Relaxed crystal structures

SrMnGe (P4/mmm), relaxed in r2SCAN:
{"group": "P4/mmm", "cell": {"a": 4.345, "c": 15.884}, "sites": [["Sr", "1a", 0, 0, 0], ["Sr", "2h", 0.5, 0.5, 0.3297], ["Sr", "1b", 0, 0, 0.5], ["Mn", "4i", 0, 0.5, 0.1707], ["Ge", "2h", 0.5, 0.5, 0.0823], ["Ge", "2g", 0, 0, 0.2654]]}

SrMnGe (P4/nmm), relaxed in r2SCAN:
{"group": "P4/nmm", "origin": 2, "cell": {"a": 4.347, "c": 31.86}, "sites": [["Sr", "2c", 0.25, 0.25, 0.0407], ["Sr", "2c", 0.25, 0.25, 0.7952], ["Sr", "2c", 0.25, 0.25, 0.369], ["Sr", "2c", 0.25, 0.25, 0.5447], ["Mn", "4f", 0.75, 0.25, 0.1194], ["Mn", "4f", 0.75, 0.25, 0.2896], ["Ge", "2c", 0.25, 0.25, 0.9282], ["Ge", "2c", 0.25, 0.25, 0.1634], ["Ge", "2c", 0.25, 0.25, 0.2456], ["Ge", "2c", 0.25, 0.25, 0.6635]]}
